Relaxed structures: Ti6Al2N

In Ti6Al2N, one Al atom in 6 was replaced by Zn, Ga or Ge. All runs used one cell of 27 atoms, in which the atoms and the lattice relaxed.

Ti6Al2N (P-3m1), relaxed in r2SCAN+SOC:
{"group": "P-3m1", "cell": {"a": 5.783, "c": 4.695}, "sites": [["Al", "2d", "1/3", "2/3", 0.2464], ["N", "1a", 0, 0, 0], ["Ti", "6i", 0.168, 0.3361, 0.7437]]}

Ti6Al2N (P-3m1), relaxed in HSE06:
{"group": "P-3m1", "cell": {"a": 5.764, "c": 4.674}, "sites": [["Al", "2d", "1/3", "2/3", 0.2467], ["N", "1a", 0, 0, 0], ["Ti", "6i", 0.1679, 0.3357, 0.7431]]}

Ti6Al2N (P-3m1), relaxed in HISS:
{"group": "P-3m1", "cell": {"a": 5.749, "c": 4.659}, "sites": [["Al", "2d", "1/3", "2/3", 0.2486], ["N", "1a", 0, 0, 0], ["Ti", "6i", 0.1678, 0.3355, 0.7424]]}

Zn substituting for Al in Ti6Al2N (P-3m1), 1 in 6, relaxed in r2SCAN:
{"group": "R3", "cell": {"a": 9.993, "c": 14.089}, "sites": [["Al", "3a", 0, 0, 0.0825], ["Al", "3a", 0, 0, 0.7489], ["Al", "9b", 0, 0.3334, 0.5843], ["N", "9b", 0, 0.6679, 0.3335], ["Ti", "9b", 0.0003, 0.4977, 0.7514], ["Ti", "9b", 0.0003, 0.4994, 0.4192], ["Ti", "9b", 0.0016, 0.8358, 0.2476], ["Ti", "9b", 0.1646, 0.334, 0.4185], ["Ti", "9b", 0.1653, 0.1651, 0.5815], ["Ti", "9b", 0.1659, 0.1645, 0.9149], ["Zn", "3a", 0, 0, 0.4158]]}

Zn substituting for Al in Ti6Al2N (P-3m1), 1 in 6, relaxed in PBEsol:
{"group": "R3", "cell": {"a": 9.913, "c": 13.982}, "sites": [["Al", "3a", 0, 0, 0.4148], ["Al", "3a", 0, 0, 0.7483], ["Al", "9b", 0, 0.3334, 0.9184], ["N", "9b", 0.0002, 0.6679, 0.0002], ["Ti", "9b", 0.0001, 0.4978, 0.4184], ["Ti", "9b", 0.0002, 0.4992, 0.0859], ["Ti", "9b", 0.001, 0.8357, 0.9142], ["Ti", "9b", 0.1645, 0.3336, 0.0854], ["Ti", "9b", 0.1654, 0.1651, 0.2478], ["Ti", "9b", 0.1658, 0.1651, 0.5812], ["Zn", "3a", 0, 0, 0.0822]]}

Zn substituting for Al in Ti6Al2N (P-3m1), 1 in 6, relaxed in r2SCAN+SOC:
{"group": "R3", "cell": {"a": 9.995, "c": 14.086}, "sites": [["Al", "3a", 0, 0, 0.4155], ["Al", "3a", 0, 0, 0.7492], ["Al", "9b", 0, 0.3334, 0.2509], ["N", "9b", 0, 0.6679, 0.0002], ["Ti", "9b", 0.0003, 0.4977, 0.418], ["Ti", "9b", 0.0003, 0.4995, 0.0859], ["Ti", "9b", 0.0016, 0.8358, 0.9143], ["Ti", "9b", 0.1647, 0.334, 0.0851], ["Ti", "9b", 0.1653, 0.1651, 0.2481], ["Ti", "9b", 0.1659, 0.1645, 0.5816], ["Zn", "3a", 0, 0, 0.0826]]}

Zn substituting for Al in Ti6Al2N (P-3m1), 1 in 6, relaxed in HSE06 (doubtful: the cells may differ in a second way, such as a distortion that only some of them made, so their differences needn't come from the stated change):
{"group": "R3", "cell": {"a": 9.968, "c": 14.035}, "sites": [["Al", "3a", 0, 0, 0.4156], ["Al", "3a", 0, 0, 0.7499], ["Al", "9b", 0.0003, 0.3335, 0.2508], ["N", "9b", 0.0026, 0.6683, 0.6667], ["Ti", "9b", 0.0021, 0.5028, 0.0884], ["Ti", "9b", 0.0026, 0.4972, 0.4161], ["Ti", "9b", 0.0081, 0.8386, 0.9138], ["Ti", "9b", 0.1666, 0.6667, 0.914], ["Ti", "9b", 0.1672, 0.3382, 0.085], ["Ti", "9b", 0.1674, 0.1596, 0.5829], ["Zn", "3a", 0, 0, 0.0816]]}

Zn substituting for Al in Ti6Al2N (P-3m1), 1 in 6, relaxed in HISS (doubtful: the cells may differ in a second way, such as a distortion that only some of them made, so their differences needn't come from the stated change):
{"group": "R3", "cell": {"a": 9.939, "c": 13.994}, "sites": [["Al", "3a", 0, 0, 0.0836], ["Al", "3a", 0, 0, 0.7494], ["Al", "9b", 0.0003, 0.3335, 0.5837], ["N", "9b", 0.0028, 0.6685, 0], ["Ti", "9b", 0.0021, 0.503, 0.4222], ["Ti", "9b", 0.0029, 0.4974, 0.7493], ["Ti", "9b", 0.0092, 0.8394, 0.247], ["Ti", "9b", 0.1668, 0.667, 0.2472], ["Ti", "9b", 0.1674, 0.3387, 0.4184], ["Ti", "9b", 0.1676, 0.159, 0.916], ["Zn", "3a", 0, 0, 0.4153]]}

Ga substituting for Al in Ti6Al2N (P-3m1), 1 in 6, relaxed in r2SCAN:
{"group": "R3", "cell": {"a": 9.999, "c": 14.077}, "sites": [["Al", "3a", 0, 0, 0.0821], ["Al", "3a", 0, 0, 0.7488], ["Al", "9b", 0.0003, 0.3336, 0.5846], ["Ga", "3a", 0, 0, 0.4155], ["N", "9b", 0.0004, 0.6674, 0.3333], ["Ti", "9b", 0.0001, 0.4989, 0.419], ["Ti", "9b", 0.0002, 0.4983, 0.0856], ["Ti", "9b", 0.001, 0.8355, 0.2477], ["Ti", "9b", 0.165, 0.3336, 0.0852], ["Ti", "9b", 0.1653, 0.1644, 0.5813], ["Ti", "9b", 0.1656, 0.1654, 0.9146]]}

Ga substituting for Al in Ti6Al2N (P-3m1), 1 in 6, relaxed in PBEsol:
{"group": "R3", "cell": {"a": 9.921, "c": 13.974}, "sites": [["Al", "3a", 0, 0, 0.0813], ["Al", "3a", 0, 0, 0.748], ["Al", "9b", 0.0003, 0.3336, 0.5853], ["Ga", "3a", 0, 0, 0.415], ["N", "9b", 0.0002, 0.6662, 0], ["Ti", "9b", 0.0001, 0.4989, 0.419], ["Ti", "9b", 0.0005, 0.4985, 0.0857], ["Ti", "9b", 0.0008, 0.8355, 0.2478], ["Ti", "9b", 0.1652, 0.1644, 0.581], ["Ti", "9b", 0.1653, 0.3339, 0.0854], ["Ti", "9b", 0.1656, 0.1656, 0.9144]]}

Ga substituting for Al in Ti6Al2N (P-3m1), 1 in 6, relaxed in r2SCAN+SOC:
{"group": "R3", "cell": {"a": 9.999, "c": 14.076}, "sites": [["Al", "3a", 0, 0, 0.0821], ["Al", "3a", 0, 0, 0.7488], ["Al", "9b", 0.0003, 0.3336, 0.5845], ["Ga", "3a", 0, 0, 0.4155], ["N", "9b", 0.0004, 0.6674, 0.3333], ["Ti", "9b", 0.0001, 0.4989, 0.419], ["Ti", "9b", 0.0002, 0.4983, 0.0856], ["Ti", "9b", 0.001, 0.8355, 0.2477], ["Ti", "9b", 0.165, 0.3336, 0.0852], ["Ti", "9b", 0.1653, 0.1645, 0.5813], ["Ti", "9b", 0.1656, 0.1654, 0.9146]]}

Ga substituting for Al in Ti6Al2N (P-3m1), 1 in 6, relaxed in HSE06 (doubtful: the cells may differ in a second way, such as a distortion that only some of them made, so their differences needn't come from the stated change):
{"group": "R3", "cell": {"a": 9.968, "c": 14.016}, "sites": [["Al", "3a", 0, 0, 0.0826], ["Al", "3a", 0, 0, 0.7493], ["Al", "9b", 0.001, 0.3336, 0.5844], ["Ga", "3a", 0, 0, 0.4147], ["N", "9b", 0.0005, 0.6658, 0.6666], ["Ti", "9b", 0.0031, 0.5016, 0.4206], ["Ti", "9b", 0.0074, 0.837, 0.2463], ["Ti", "9b", 0.1632, 0.3336, 0.0829], ["Ti", "9b", 0.1652, 0.162, 0.9158], ["Ti", "9b", 0.1677, 0.1636, 0.581], ["Ti", "9b", 0.1681, 0.8318, 0.4202]]}

Ga substituting for Al in Ti6Al2N (P-3m1), 1 in 6, relaxed in HISS (doubtful: the cells may differ in a second way, such as a distortion that only some of them made, so their differences needn't come from the stated change):
{"group": "R3", "cell": {"a": 9.942, "c": 13.974}, "sites": [["Al", "3a", 0, 0, 0.4163], ["Al", "3a", 0, 0, 0.7499], ["Al", "9b", 0.001, 0.3338, 0.2506], ["Ga", "3a", 0, 0, 0.0818], ["N", "9b", 0.0005, 0.6655, 0.3332], ["Ti", "9b", 0.0005, 0.4967, 0.4161], ["Ti", "9b", 0.003, 0.5021, 0.0881], ["Ti", "9b", 0.0087, 0.838, 0.9129], ["Ti", "9b", 0.1655, 0.1611, 0.5823], ["Ti", "9b", 0.168, 0.1639, 0.2474], ["Ti", "9b", 0.1682, 0.3371, 0.0869]]}

Ge substituting for Al in Ti6Al2N (P-3m1), 1 in 6, relaxed in r2SCAN:
{"group": "R3", "cell": {"a": 9.993, "c": 14.055}, "sites": [["Al", "3a", 0, 0, 0.0816], ["Al", "3a", 0, 0, 0.7486], ["Al", "9b", 0.0007, 0.3339, 0.5848], ["Ge", "3a", 0, 0, 0.4159], ["N", "9b", 0.001, 0.6675, 0.3332], ["Ti", "9b", 0.0007, 0.8357, 0.2477], ["Ti", "9b", 0.0009, 0.8344, 0.9142], ["Ti", "9b", 0.0015, 0.4991, 0.086], ["Ti", "9b", 0.1652, 0.1634, 0.5808], ["Ti", "9b", 0.1653, 0.3335, 0.7521], ["Ti", "9b", 0.1661, 0.3345, 0.0857]]}

Ge substituting for Al in Ti6Al2N (P-3m1), 1 in 6, relaxed in PBEsol:
{"group": "R3", "cell": {"a": 9.917, "c": 13.953}, "sites": [["Al", "3a", 0, 0, 0.081], ["Al", "3a", 0, 0, 0.7479], ["Al", "9b", 0.0007, 0.334, 0.5855], ["Ge", "3a", 0, 0, 0.4153], ["N", "9b", 0.0011, 0.6672, 0.3331], ["Ti", "9b", 0.0006, 0.8342, 0.9142], ["Ti", "9b", 0.0009, 0.8359, 0.2482], ["Ti", "9b", 0.0018, 0.4992, 0.0859], ["Ti", "9b", 0.165, 0.1635, 0.5806], ["Ti", "9b", 0.1654, 0.3335, 0.7522], ["Ti", "9b", 0.1664, 0.3349, 0.0856]]}

Ge substituting for Al in Ti6Al2N (P-3m1), 1 in 6, relaxed in r2SCAN+SOC:
{"group": "R3", "cell": {"a": 9.993, "c": 14.055}, "sites": [["Al", "3a", 0, 0, 0.0816], ["Al", "3a", 0, 0, 0.7487], ["Al", "9b", 0.0006, 0.3339, 0.5848], ["Ge", "3a", 0, 0, 0.4159], ["N", "9b", 0.001, 0.6675, 0.3332], ["Ti", "9b", 0.0007, 0.8356, 0.2477], ["Ti", "9b", 0.0009, 0.8344, 0.9142], ["Ti", "9b", 0.0015, 0.4991, 0.086], ["Ti", "9b", 0.1653, 0.1635, 0.5808], ["Ti", "9b", 0.1653, 0.3335, 0.7521], ["Ti", "9b", 0.1661, 0.3345, 0.0857]]}

Ge substituting for Al in Ti6Al2N (P-3m1), 1 in 6, relaxed in HSE06 (doubtful: the cells may differ in a second way, such as a distortion that only some of them made, so their differences needn't come from the stated change):
{"group": "R3", "cell": {"a": 9.951, "c": 13.989}, "sites": [["Al", "3a", 0, 0, 0.4157], ["Al", "3a", 0, 0, 0.7478], ["Al", "9b", 0.0006, 0.3336, 0.2514], ["Ge", "3a", 0, 0, 0.0824], ["N", "9b", 0.0015, 0.6671, 0.9998], ["Ti", "9b", 0.004, 0.5014, 0.7542], ["Ti", "9b", 0.0051, 0.8355, 0.5802], ["Ti", "9b", 0.1639, 0.3337, 0.4176], ["Ti", "9b", 0.165, 0.1608, 0.2479], ["Ti", "9b", 0.1662, 0.1649, 0.9133], ["Ti", "9b", 0.1681, 0.3366, 0.7535]]}

Ge substituting for Al in Ti6Al2N (P-3m1), 1 in 6, relaxed in HISS (doubtful: the cells may differ in a second way, such as a distortion that only some of them made, so their differences needn't come from the stated change):
{"group": "R3", "cell": {"a": 9.921, "c": 13.958}, "sites": [["Al", "3a", 0, 0, 0.4163], ["Al", "3a", 0, 0, 0.7485], ["Al", "9b", 0.0006, 0.3336, 0.2508], ["Ge", "3a", 0, 0, 0.0829], ["N", "9b", 0.0015, 0.6669, 0.9998], ["Ti", "9b", 0.0041, 0.5018, 0.7549], ["Ti", "9b", 0.0057, 0.8359, 0.5799], ["Ti", "9b", 0.1636, 0.3335, 0.4178], ["Ti", "9b", 0.1651, 0.1601, 0.2477], ["Ti", "9b", 0.1665, 0.1652, 0.9127], ["Ti", "9b", 0.1682, 0.3371, 0.7538]]}
